Relaxed structures from a DFT study of an O vacancy near the interface of amorphous ZrO2 on amorphous SiO2

They can include metastable forms and reference structures, such as a clean host or a free molecule. Learned potentials proposed many of the starting structures, and made any amorphous part.

A periodic cell (O299Si70Zr80, charge +1, net moment 1 μB), relaxed in HSE06:
449
Lattice="11 11 0 -11 11 0 0 0 24.5741" pbc="T T T"
Zr -2.966 7.38 0.095
O 7.019 14.702 0.081
Zr -2.978 18.396 0.122
Si -2.966 13.373 0.237
Si 7.99 13.395 0.183
O -3.924 14.688 0.151
Zr -7.72 10.774 0.278
Zr 3.305 10.778 0.261
O 0.788 8.694 0.512
O 0.726 19.724 0.476
O 1.192 3.297 0.583
O 1.18 14.309 0.598
Zr -6.68 7.604 0.938
Zr 4.326 7.583 0.922
O 7.045 12.272 0.938
O -3.925 12.255 0.98
O -1.7 2.834 1.071
Zr -0.402 4.678 1.144
O -1.663 13.812 1.126
O -4.77 8.023 1.234
O 6.22 8.074 1.201
Zr -0.389 15.688 1.194
Zr -0.197 10.324 1.301
O -9.413 11.283 1.321
O 1.586 11.281 1.328
Zr -0.218 21.35 1.292
O -1.981 8.721 1.413
O -1.978 19.762 1.387
O -2.286 5.856 1.465
Zr -3.721 10.098 1.516
Zr 7.279 10.133 1.482
O -2.285 16.92 1.554
O 3.452 9.299 1.904
O -7.03 11.892 1.924
O 3.976 11.897 1.911
O -7.612 9.276 1.954
O -1.917 11.14 2.041
O 9.054 11.171 2.01
Zr -8.77 13.141 2.114
Zr 2.232 13.143 2.113
O 0.63 5.906 2.327
O 0.649 16.917 2.343
O 3.441 6.71 2.53
O 4.181 14.377 2.545
O 3.441 17.71 2.535
O -6.806 14.377 2.552
Zr -5.319 12.969 2.746
Zr 5.667 12.973 2.75
O 0.209 1.586 3.01
O 0.207 9.103 2.989
O -5.151 10.809 2.968
O 5.857 10.819 2.958
O 0.229 12.6 3.042
O -3.597 14.027 3.041
O 7.388 14.03 2.999
O 0.197 20.117 2.969
Zr -1.728 1.929 3.132
O -1.192 4.169 3.234
Zr -3.135 5.004 3.153
Zr -1.713 12.915 3.158
Zr -3.114 16.009 3.233
Zr 1.649 7.645 3.286
O -3.453 9.147 3.34
O 7.546 9.137 3.298
O -1.171 15.175 3.267
Zr 1.676 18.689 3.301
Zr -1.66 19.271 3.411
O 1.643 3.567 3.468
Zr -1.656 8.288 3.455
Zr 3.729 10.486 3.535
O 1.669 14.586 3.478
Zr -7.273 10.486 3.561
Zr 3.963 5.056 3.727
O -5.062 5.487 3.653
Zr 3.939 16.049 3.722
O -5.043 16.48 3.699
O 2.571 12.049 3.987
O -8.437 12.051 3.987
O -2.682 6.648 4.321
Zr 0.366 5.021 4.377
O -2.778 11.601 4.427
O 8.205 11.614 4.402
Zr 0.388 16.047 4.393
O -2.656 17.664 4.39
O -0.082 7.126 4.489
O 2.734 8.804 4.531
O -0.066 18.155 4.477
O -8.276 8.816 4.576
O 2.188 6.01 4.674
O -5.631 12.694 4.68
O 5.352 12.72 4.684
O 2.203 17.028 4.689
Zr -4.295 10.121 4.902
Zr 6.722 10.088 4.878
Zr 1.13 2.035 5.043
Zr 1.142 13.039 5.053
O -1.016 2.384 5.247
O 4.72 10.171 5.241
O -6.293 10.186 5.271
O -1.003 13.372 5.266
O -1.756 20.1 5.323
O 3.871 3.872 5.405
O -1.732 9.059 5.376
O 3.871 14.899 5.417
O -3.414 4.414 5.474
O -4.82 8.198 5.526
O 6.166 8.159 5.489
O -3.369 15.433 5.523
O 4.475 6.293 5.646
Zr -4.448 6.237 5.684
O -10.719 11.199 5.66
O 0.284 11.203 5.704
O 4.505 17.303 5.676
Zr -4.456 17.209 5.779
O 1.253 3.907 5.893
O 1.254 14.917 5.905
O -0.842 5.311 6.078
Zr 9.217 11.399 6.13
O -0.826 16.35 6.093
Zr -6.84 8.386 6.241
Zr 4.14 8.377 6.159
Zr -1.788 11.41 6.166
Zr -1.163 7.317 6.33
Zr -1.172 18.36 6.284
Zr -6.544 13.164 6.405
Zr 4.458 13.206 6.417
Zr -1.996 3.672 6.612
Zr -1.927 14.671 6.647
Zr 2.762 5.146 6.671
O 7.325 10.668 6.745
O -8.584 12.61 6.705
O 2.431 12.63 6.715
Zr 2.763 16.178 6.693
O -3.675 10.68 6.764
O -2.954 6.724 7.132
O 0.49 8.073 7.224
Zr -10.08 10.138 7.182
Zr 0.879 10.127 7.23
O -2.926 17.816 7.182
O 0.461 19.103 7.231
O -2.599 12.87 7.278
O 8.394 12.854 7.253
O -8.167 9.695 7.421
O 2.798 9.64 7.455
O 3.253 6.993 7.605
O -6.109 11.543 7.645
O 4.891 11.547 7.62
O 3.172 18.023 7.576
O -5.08 13.846 7.664
O 5.928 13.863 7.688
O -1.116 10.347 7.838
O 9.911 10.372 7.804
O 5.123 8.764 7.898
O 3.432 3.661 8.028
O -5.895 8.732 8.003
O 3.433 14.686 8.04
O 1.266 5.546 8.101
O 1.241 16.547 8.141
O -5.13 16.726 8.099
O 0.1 3.011 8.187
O 0.069 14.039 8.187
O -5.183 5.735 8.27
Zr -4.219 11.963 8.337
Zr 6.786 11.969 8.3
Zr 1.881 2.217 8.636
O -2.149 4.24 8.564
Zr 1.867 13.242 8.64
O -2.149 15.298 8.568
O -9.962 11.366 8.771
O 1.006 11.394 8.781
Zr 1.693 7.436 8.894
Zr 1.664 18.44 8.91
Zr 4.011 10.348 9.032
Zr -3.199 6.013 9.077
Zr -6.979 10.336 9.081
Zr -3.176 17.046 9.084
Zr 4.883 7.282 9.2
O -1.18 6.501 9.326
Zr -5.844 14.932 9.336
Zr -0.148 4.615 9.35
Zr -6.1 7.35 9.445
Zr 5.134 14.994 9.364
Zr -0.14 15.643 9.385
O -1.232 17.5 9.499
O -4.925 10.439 9.726
O 6.067 10.389 9.678
O 8.417 12.023 9.742
O -7.601 12.282 9.677
O 3.39 12.288 9.662
O -7.817 8.503 9.764
O 3.32 8.469 9.812
O 0.467 8.902 9.77
Zr -0.831 10.761 9.835
Zr 10.21 10.762 9.8
O -2.535 12.075 9.756
O 0.419 19.916 9.798
O -4.063 7.597 9.903
O 3.836 5.75 10.029
O 6.776 7.554 9.996
O -4.965 13.187 10.138
O 3.784 16.788 10.08
O 5.991 13.178 10.169
O -4.073 4.567 10.299
O -4.09 15.602 10.266
O 1.427 14.563 10.445
O 1.415 3.542 10.471
O 1.1 6.254 10.56
Zr 8.028 13.84 10.678
Zr -2.989 13.859 10.7
O 1.085 17.287 10.652
O -1.908 9.25 10.772
O 9.074 9.282 10.762
O -1.141 3.697 11.013
Zr -0.597 7.612 11.027
Zr 7.117 9.394 11.03
O -1.146 14.714 11.024
Zr -3.932 9.339 11.111
O -6.959 14.601 11.112
Zr -0.541 18.658 11.136
O -0.12 0.966 11.162
O -0.096 11.938 11.196
O 4.039 14.658 11.18
O -5.892 8.322 11.42
O 3.927 10.595 11.423
Zr 2.614 5.028 11.483
O -7.139 10.559 11.462
Zr -6.824 12.639 11.598
Zr 4.249 12.705 11.564
Zr 2.627 16.085 11.632
O -2.119 6.554 11.918
O 5.101 8.272 11.959
Zr 0.281 13.633 12.045
Zr 0.259 2.622 12.125
O -2.023 17.744 12.201
O -3.607 10.836 12.318
Si -6.8 9.276 12.381
O 7.186 10.791 12.353
Si 4.004 9.445 12.5
O 2.411 12.888 12.541
O 7.951 13.289 12.527
O -8.601 12.944 12.602
O -3.075 13.371 12.566
O 0.324 7.61 12.738
O 0.4 18.91 12.818
O -5.499 12.539 13.024
O -3.77 8.115 13.071
O 2.681 8.805 13.139
O 5.483 12.592 13.092
O 3.3 5.719 13.196
Si -3.942 12.141 13.193
Si 7.029 12.142 13.231
O 1.034 15.372 13.154
O 3.508 16.876 13.227
O 0.847 4.306 13.282
O 7.284 8.268 13.304
O -8.004 8.649 13.262
Si -2.688 6.902 13.365
Si 5.706 8.24 13.553
O -5.738 9.707 13.564
Si -2.558 18.141 13.65
O 4.998 9.674 13.83
O 0.324 12.957 13.927
O 0.317 1.801 13.964
Si 1.853 12.486 14.038
O -8.96 10.827 14.136
Si -9.138 12.402 14.077
O -3.354 5.687 14.19
Si -0.039 7.502 14.295
Si -4.792 8.617 14.28
O 1.917 10.923 14.269
O 5.248 7.001 14.388
O -1.645 7.621 14.371
O -1.342 15.177 14.431
Si 0.115 18.636 14.374
Si 4.162 5.795 14.537
O -3.234 16.937 14.471
O -5.596 7.27 14.592
Si -8.617 9.349 14.605
Si 2.093 9.38 14.566
Si 0.255 15.571 14.608
Si 4.343 17.024 14.599
O -1.479 18.895 14.588
O -3.537 11.879 14.731
O 7.554 11.924 14.739
O -1.387 4.145 14.765
Si 0.204 4.56 14.772
O -6.036 15.414 14.763
O 5.024 15.573 14.865
O 0.428 17.151 14.869
O 0.402 6.145 15.017
O 0.702 8.732 15.015
O 2.792 13.201 15.113
O -8.214 13.072 15.201
O 1.062 19.643 15.189
Si -2.71 4.82 15.415
O -3.878 9.325 15.404
Si -2.557 15.754 15.352
O 3.151 9.162 15.742
O -7.563 9.391 15.827
Si 8.163 10.89 15.829
O 3.417 6.162 15.935
Si -3.363 10.805 15.905
O -3.767 14.802 15.877
O 7.168 14.814 16.029
O 0.717 14.884 15.997
O 3.551 17.354 15.993
O 0.767 3.892 16.136
Si -5.372 14.853 16.137
Si 5.552 14.865 16.232
O 9.678 11.255 16.29
O -1.854 10.901 16.492
O -5.963 13.392 16.48
O 4.921 13.397 16.528
O -2.235 5.791 16.621
Si 3.362 12.964 16.608
Si -7.516 12.99 16.656
O -1.803 16.326 16.654
O 0.229 12.463 17.024
Si 3.482 9.91 17.126
O -4.31 11.177 17.149
O 3.068 11.458 17.074
O 7.362 11.065 17.226
O 0.66 1.489 17.296
Si -7.608 9.951 17.341
O 5.057 9.954 17.335
O -7.727 11.542 17.302
Si 0.853 13.954 17.308
Si 4.147 6.127 17.39
O -5.887 15.814 17.356
Si 4.32 17.231 17.427
Si 1.096 3.049 17.47
O 4.996 15.753 17.482
O 2.71 3.049 17.615
O -5.393 7.202 17.603
O 2.446 13.865 17.598
Si -0.713 0.741 17.703
O 5.165 7.349 17.707
Si -1.039 11.676 17.663
O -6.235 9.642 18.082
Si -2.057 5.815 18.22
O -8.684 9.149 18.238
Si 6.343 10.311 18.191
Si -2.142 16.678 18.183
O -3.526 17.443 18.211
O 2.69 9.098 18.26
Si -4.827 10.314 18.389
O -1.599 1.838 18.51
O 3.034 6.388 18.542
O -1.902 12.816 18.46
O -0.708 6.591 18.643
O 3.277 17.639 18.582
O -3.892 9.042 18.741
O 0.102 14.487 18.653
O 0.365 3.554 18.832
O -2.122 4.326 18.804
Si 6.378 7.427 18.778
O 6.954 8.928 18.763
O 10.466 10.525 18.76
O -0.625 10.614 18.812
O -0.977 17.608 18.755
Si -4.48 7.536 18.895
O -3.246 6.555 18.96
O -2.343 15.338 19.046
Si -1.149 3.171 19.31
Si 2.696 7.832 19.259
Si -1.349 14.103 19.289
Si 2.582 18.931 19.285
O 6.044 11.258 19.459
O -4.961 11.28 19.653
O 1.192 18.438 19.848
O 1.262 7.694 19.915
Si -0.267 7.266 20.042
Si -0.357 18.213 20.099
O 5.97 6.987 20.287
O -5.24 7.289 20.293
Si -1.088 10.217 20.315
Si 9.941 10.219 20.265
O 3.739 8.255 20.43
O -1.091 8.612 20.416
O 8.441 10.745 20.498
O -1.039 19.627 20.488
O -7.529 8.45 20.553
O -2.559 10.763 20.685
Si 7.02 11.463 20.723
O -1.339 2.97 20.916
Si -3.977 11.493 20.894
O 7.218 13.039 20.947
O -1.343 13.854 20.905
O -3.805 13.076 21.067
O -0.474 6.195 21.254
Si 4.809 7.446 21.326
O 10.899 10.977 21.336
O -0.558 17.162 21.321
Si -6.391 7.621 21.36
O -0.057 10.909 21.362
Si -2.69 2.849 21.811
O 4.01 6.186 21.937
Si -2.645 13.84 21.878
O 3.891 17.291 21.935
O 6.305 10.841 22.021
O -3.293 4.298 22.175
O -4.718 10.922 22.2
O -3.199 15.304 22.264
O 5.465 8.394 22.483
O -5.674 8.491 22.547
O 1.001 1.891 22.808
Si -0.322 6.608 22.817
O 1.042 7.54 22.776
Si 0.441 11.339 22.824
Si -10.577 11.364 22.803
O 0.993 12.878 22.832
O 1.021 18.538 22.772
O 5.145 15.23 22.914
Si -0.349 17.617 22.862
O 2.6 4.096 23.004
O -5.789 15.15 22.982
O 2.552 15.131 23.012
Si 3.897 5.09 23.128
Si 6.124 9.728 23.146
O -9.293 10.304 23.129
Si 3.83 16.159 23.103
Si -4.912 9.741 23.246
O 1.739 10.296 23.164
O 8.499 13.068 23.238
O -1.582 7.462 23.303
O -2.441 13.052 23.298
O -1.6 18.491 23.331
Si -4.357 4.622 23.356
Si -4.303 15.592 23.421
Si 1.608 8.686 23.723
Si 1.572 19.707 23.707
Si 1.957 2.811 23.75
O -4.236 6.153 23.772
Si 1.943 13.827 23.761
O -4.231 17.126 23.83
O -0.209 5.389 23.892
O -0.234 16.413 23.948
O -3.526 9.365 24.002
O 7.48 9.401 23.982
O -0.564 11.016 24.017
O 10.426 11.066 24.009
O -7.857 8.648 24.105
O 3.187 8.611 24.075
O 5.216 10.351 24.349
O -7.929 12.811 24.375
O 3.062 12.838 24.393
O 3.915 5.894 24.523
O -5.76 10.298 24.526
O 3.887 16.941 24.511

A periodic cell (O299Si70Zr80), relaxed in HSE06:
449
Lattice="11 11 0 -11 11 0 0 0 24.5741" pbc="T T T"
O -3.98 14.688 0.09
O 7.051 14.704 0.098
Zr -2.973 18.389 0.108
Zr -2.965 7.37 0.155
Si -3.006 13.385 0.208
Si 8.015 13.395 0.216
Zr -7.721 10.771 0.272
Zr 3.298 10.79 0.269
O 0.724 8.75 0.506
O 0.755 19.706 0.489
O 1.196 3.279 0.58
O 1.196 14.303 0.582
Zr -6.678 7.603 0.937
Zr 4.316 7.598 0.921
O -3.961 12.262 0.948
O 7.056 12.278 0.956
O -1.682 2.828 1.109
O -1.704 13.829 1.1
Zr -0.383 4.671 1.198
O -4.77 8.013 1.249
O 6.221 8.056 1.208
Zr -0.4 15.673 1.175
Zr -0.208 10.388 1.341
O -9.428 11.287 1.299
O 1.606 11.294 1.314
Zr -0.22 21.333 1.281
O -1.987 8.747 1.428
O -1.985 19.752 1.387
O -2.277 5.871 1.536
Zr -3.735 10.107 1.515
Zr 7.267 10.124 1.49
O -2.29 16.887 1.508
O -7.615 9.276 1.943
O 3.434 9.297 1.935
O -7.042 11.889 1.916
O 3.977 11.911 1.92
O -1.967 11.161 2.033
O 9.062 11.161 2.011
Zr -8.779 13.135 2.123
Zr 2.226 13.14 2.119
O 0.651 5.91 2.344
O 0.641 16.9 2.328
O 3.443 6.713 2.52
O 3.446 17.705 2.525
O -6.819 14.377 2.55
O 4.181 14.397 2.568
Zr -5.339 12.968 2.758
Zr 5.67 12.986 2.758
O 0.219 1.589 3.021
O 0.21 9.135 2.994
O -5.163 10.812 2.971
O 5.859 10.828 2.963
O 0.19 12.528 2.991
O -3.622 14.032 3.013
O 7.398 14.037 3.029
O 0.199 20.115 2.966
Zr -1.717 1.921 3.151
Zr -3.104 5.009 3.242
Zr -1.734 12.922 3.155
O -1.19 15.167 3.25
Zr -3.126 16.006 3.197
O -1.167 4.167 3.271
Zr 1.674 7.684 3.306
O -3.464 9.147 3.342
O 7.542 9.146 3.306
Zr 1.669 18.672 3.291
Zr -1.66 19.287 3.428
O 1.652 3.572 3.472
Zr -1.655 8.303 3.454
O 1.593 14.535 3.473
Zr -7.281 10.477 3.561
Zr 3.739 10.491 3.558
Zr 3.957 5.059 3.727
O -5.03 5.506 3.702
Zr 3.984 16.079 3.747
O -5.051 16.497 3.674
O -8.445 12.039 3.985
O 2.556 12.045 3.984
O -2.669 17.663 4.348
Zr 0.394 5.045 4.396
O -2.647 6.677 4.38
O -2.796 11.617 4.425
O 8.225 11.608 4.411
Zr 0.38 16.029 4.384
O -0.06 7.155 4.484
O -0.072 18.144 4.471
O -8.269 8.797 4.56
O 2.75 8.812 4.555
O 2.212 6.028 4.676
O -5.647 12.711 4.692
O 5.353 12.719 4.685
O 2.201 17.012 4.667
Zr -4.296 10.116 4.911
Zr 6.724 10.108 4.894
Zr 1.144 2.041 5.063
Zr 1.138 13.03 5.064
O -1 13.377 5.249
O -0.994 2.374 5.261
O -6.293 10.177 5.266
O 4.727 10.186 5.263
O -1.747 20.086 5.337
O 3.89 3.903 5.41
O -1.732 9.105 5.362
O 3.868 14.892 5.41
O -3.36 4.441 5.51
O -4.82 8.187 5.545
O 6.19 8.19 5.528
O -3.383 15.427 5.494
O 4.503 6.312 5.674
O -10.705 11.202 5.699
O 0.293 11.2 5.713
Zr -4.446 17.233 5.731
O 4.498 17.3 5.673
Zr -4.443 6.235 5.77
O 1.273 3.924 5.895
O 1.257 14.915 5.896
O -0.814 5.344 6.094
O -0.829 16.335 6.077
Zr -6.846 8.386 6.24
Zr 4.167 8.395 6.242
Zr -1.779 11.397 6.155
Zr 9.221 11.407 6.152
Zr -1.153 7.349 6.31
Zr -1.161 18.342 6.296
Zr -6.528 13.211 6.436
Zr 4.462 13.201 6.427
Zr -1.954 14.672 6.635
Zr -1.928 3.671 6.651
Zr 2.781 5.184 6.692
O -8.56 12.648 6.708
O 2.427 12.641 6.716
Zr 2.761 16.172 6.689
O -3.675 10.682 6.766
O 7.327 10.686 6.752
O -2.93 17.764 7.14
O -2.921 6.784 7.157
O 0.482 8.095 7.228
Zr -10.096 10.131 7.226
O 0.474 19.087 7.219
Zr 0.903 10.138 7.252
O -2.596 12.866 7.258
O 8.396 12.871 7.252
O -8.17 9.707 7.425
O 2.831 9.708 7.437
O 3.19 7.032 7.575
O -6.093 11.561 7.635
O 4.897 11.562 7.639
O 3.178 18.026 7.567
O -5.063 13.881 7.7
O 5.929 13.882 7.68
O -1.115 10.372 7.839
O 9.885 10.354 7.818
O 3.448 3.695 8.035
O -5.889 8.743 7.998
O 5.116 8.738 7.998
O 3.441 14.689 8.038
O 1.268 5.547 8.121
O 1.256 16.534 8.122
O 0.078 3.048 8.154
O -5.15 5.768 8.212
O 0.085 14.034 8.183
O -5.164 16.761 8.235
Zr -4.206 11.983 8.335
Zr 6.786 11.981 8.331
Zr 1.869 2.249 8.639
O -2.147 4.27 8.576
Zr 1.873 13.247 8.647
O -2.144 15.268 8.567
O -9.994 11.407 8.768
O 1.007 11.411 8.797
Zr 1.688 7.439 8.91
Zr 1.676 18.432 8.903
Zr -3.176 6.044 9.073
Zr -6.969 10.359 9.07
Zr 4.035 10.354 9.082
Zr -3.188 17.034 9.064
Zr -0.127 4.648 9.361
O -1.179 6.512 9.411
Zr -6.077 7.373 9.444
Zr -5.861 15.005 9.372
Zr 5.15 14.993 9.355
Zr -0.14 15.635 9.375
O -1.189 17.505 9.405
Zr 4.923 7.372 9.456
O -7.6 12.307 9.65
O -4.903 10.447 9.71
O 6.087 10.439 9.699
O 8.457 12.099 9.733
O 3.394 12.291 9.67
O -7.794 8.508 9.765
O 3.217 8.511 9.779
O 0.443 8.934 9.755
Zr -0.832 10.781 9.835
Zr 10.164 10.766 9.812
O -2.551 12.101 9.755
O 0.435 19.919 9.76
O -4.046 7.608 9.928
O 6.949 7.606 9.917
O 3.822 5.793 10.074
O 3.812 16.794 10.06
O -4.997 13.211 10.178
O 6.017 13.211 10.151
O -4.08 4.616 10.298
O -4.075 15.609 10.303
O 1.436 3.568 10.419
O 1.424 14.56 10.465
O 1.115 6.283 10.625
O 1.101 17.266 10.606
Zr -2.986 13.882 10.716
Zr 8.017 13.886 10.689
O -1.907 9.282 10.794
O 9.097 9.279 10.794
O -1.134 3.729 11.008
O -1.14 14.722 11.031
Zr -0.55 7.669 11.075
Zr -3.92 9.372 11.12
Zr 7.078 9.361 11.113
O 4.027 14.646 11.144
Zr -0.574 18.648 11.068
O -0.103 0.959 11.151
O -0.117 11.963 11.198
O -6.965 14.657 11.182
O -5.862 8.334 11.434
O -7.087 10.588 11.418
O 5.156 8.354 11.476
O 3.903 10.585 11.472
Zr 2.654 5.102 11.627
Zr -6.765 12.675 11.561
Zr 4.198 12.674 11.578
Zr 2.636 16.088 11.573
Zr 0.285 2.639 12.018
O -2.08 17.668 12.044
O -2.009 6.663 12.089
Zr 0.276 13.639 12.087
O 7.331 10.927 12.225
Si -6.8 9.303 12.35
O -3.647 10.88 12.322
Si 4.246 9.326 12.424
O -8.607 12.888 12.495
O 2.395 12.915 12.572
O -3.063 13.398 12.589
O 7.933 13.42 12.57
O 0.424 7.857 12.759
O 0.382 18.709 12.77
O 5.49 12.631 13.044
O -8.068 8.695 13.146
O -5.503 12.589 13.06
O 1.044 4.353 13.151
O 3.558 5.968 13.182
O -3.72 8.225 13.166
O 7.332 8.305 13.194
Si -3.947 12.183 13.216
Si 7.038 12.197 13.161
O 0.938 15.347 13.239
O 3.49 16.91 13.167
O 3.029 8.694 13.284
Si -2.578 7.088 13.512
Si -2.62 18.064 13.486
O -5.784 9.739 13.571
O 5.275 9.819 13.615
O 0.303 1.875 13.871
O 0.311 12.858 13.944
Si -9.165 12.415 13.968
Si 1.842 12.401 14.042
O -9.031 10.846 14.13
O 1.969 10.827 14.164
Si 0.104 7.604 14.31
Si -4.826 8.681 14.316
O -3.325 16.857 14.288
Si 0.067 18.548 14.333
O -1.36 4.188 14.404
O -3.266 5.91 14.369
Si 6.282 8.812 14.399
O -1.497 7.831 14.472
Si -8.697 9.342 14.507
Si 4.326 17.059 14.535
O -1.537 18.761 14.481
Si 0.238 4.568 14.584
Si 4.396 6.154 14.554
O -5.637 7.324 14.59
O 5.451 7.418 14.604
Si 2.352 9.354 14.614
O -1.404 15.19 14.638
O 7.468 11.815 14.67
O -3.514 11.903 14.748
Si 0.204 15.559 14.703
O 5.076 15.634 14.754
O -5.941 15.687 14.816
O 0.439 6.138 14.858
O 0.415 17.131 14.989
O 1.022 8.626 15.143
O -8.262 13.158 15.058
O 0.963 19.657 15.071
O 2.775 13.069 15.157
Si -2.583 4.778 15.308
Si -2.693 15.839 15.388
O -3.948 9.395 15.477
O -7.621 9.291 15.706
Si 7.515 10.622 15.747
O -3.771 3.82 15.885
O 3.56 6.434 15.936
O 3.377 9.383 15.865
Si -3.296 10.846 15.928
O 3.466 17.293 15.907
O 0.65 3.837 15.961
O -3.848 14.843 15.974
O 0.689 14.831 16.063
Si 5.618 14.938 16.115
Si -5.47 14.926 16.171
O -1.745 10.889 16.432
O 4.971 13.489 16.433
O 8.982 10.752 16.486
O -6.149 13.472 16.451
O -1.856 5.415 16.6
Si -7.692 12.985 16.555
Si 3.446 13 16.619
O -2.148 16.7 16.645
O 0.101 1.395 16.936
O 6.459 10.952 16.922
O -7.981 11.486 17.049
O 0.37 12.377 17.095
Si 0.758 2.875 17.245
Si -7.641 9.93 17.186
O -4.096 11.285 17.253
O 3.286 11.546 17.276
Si 4.295 6.281 17.38
Si 3.33 9.954 17.373
Si 0.933 13.904 17.354
O -6.035 15.799 17.432
O 5.088 15.853 17.363
Si 4.171 17.2 17.368
O 2.352 2.837 17.549
O 5.593 7.235 17.574
Si 9.838 11.595 17.592
O 2.536 13.929 17.586
O -5.778 7.389 17.681
Si -0.955 11.613 17.659
O -6.206 9.907 17.831
O -8.59 9.048 18.145
Si -2.15 5.678 18.157
O 4.655 9.616 18.202
Si -2.071 16.75 18.245
O -3.476 6.522 18.294
O 2.226 9.184 18.27
Si 6.101 10.276 18.324
Si -4.81 10.384 18.365
O 8.977 12.745 18.386
O 3.247 6.688 18.532
O -1.805 12.76 18.452
O 3.049 17.432 18.513
O 0.008 3.392 18.592
O -4.002 9.026 18.727
O 7.068 9.042 18.721
O 0.219 14.397 18.727
O -0.721 17.503 18.695
O -0.933 6.51 18.776
Si -4.595 7.521 18.773
O -0.628 10.522 18.813
O 10.316 10.583 18.765
O -2.416 4.291 18.932
Si 6.499 7.528 18.88
O -2.229 15.277 18.856
O -3.263 17.555 18.91
Si -1.456 3.037 19.207
Si 2.617 18.847 19.219
Si 2.549 7.95 19.29
Si -1.278 14.063 19.265
O 6.121 11.367 19.484
O -5.014 11.254 19.688
O 1.179 7.436 19.881
O 1.241 18.611 19.962
Si -0.368 7.178 20.115
Si -0.297 18.22 20.074
O -5.056 7.112 20.276
O 5.745 7.273 20.278
Si -1.104 10.187 20.326
Si 9.896 10.197 20.283
O -7.318 8.331 20.355
O -1.106 19.589 20.396
O -1.087 8.584 20.484
O 3.456 8.434 20.56
O -2.59 10.727 20.644
O 8.435 10.757 20.667
O -1.432 2.808 20.824
Si 7.003 11.47 20.818
Si -3.989 11.483 20.894
O -1.355 13.884 20.885
O -3.799 13.067 21.023
O 7.121 13.04 21.102
Si -6.254 7.534 21.284
O -0.521 17.171 21.297
O -0.064 21.894 21.321
O -0.555 6.147 21.354
Si 4.591 7.588 21.353
O -0.108 10.928 21.374
Si -2.663 13.853 21.847
Si -2.691 2.821 21.852
O 3.876 6.246 21.898
O 3.964 17.261 21.901
O 6.203 10.794 22.035
O -3.223 4.3 22.209
O -4.692 10.944 22.231
O -3.235 15.316 22.211
O -5.607 8.481 22.451
O 5.306 8.416 22.57
O 0.988 1.865 22.803
O 1.022 7.551 22.796
Si -10.57 11.327 22.79
Si 0.422 11.369 22.829
O 1 12.899 22.807
Si -0.337 17.602 22.849
O 1.039 18.514 22.786
Si -0.338 6.617 22.888
O -5.827 15.226 22.898
O 5.192 15.215 22.918
O 2.571 4.097 22.997
O 2.59 15.128 22.999
Si 3.841 5.134 23.086
O -9.278 10.283 23.131
O 1.711 10.316 23.149
Si 3.876 16.147 23.089
Si -4.896 9.719 23.228
Si 6.073 9.709 23.193
O -2.463 13.072 23.269
O 8.553 13.064 23.28
O -1.584 18.479 23.322
Si -4.315 4.621 23.371
O -1.583 7.489 23.367
Si -4.337 15.617 23.369
Si 1.95 2.795 23.74
Si 1.563 8.722 23.734
Si 1.961 13.829 23.745
Si 1.591 19.685 23.713
O -4.214 6.154 23.777
O -4.231 17.145 23.795
O -0.234 16.384 23.92
O -0.209 5.404 23.96
O -3.527 9.349 24.012
O 7.462 9.372 23.959
O 10.423 11.015 23.984
O -0.565 11.085 24.045
O -7.835 8.629 24.086
O 3.138 8.652 24.113
O -7.922 12.795 24.338
O 5.241 10.341 24.448
O 3.081 12.828 24.357
O 3.891 5.931 24.485
O -5.774 10.25 24.501
O 3.918 16.942 24.489
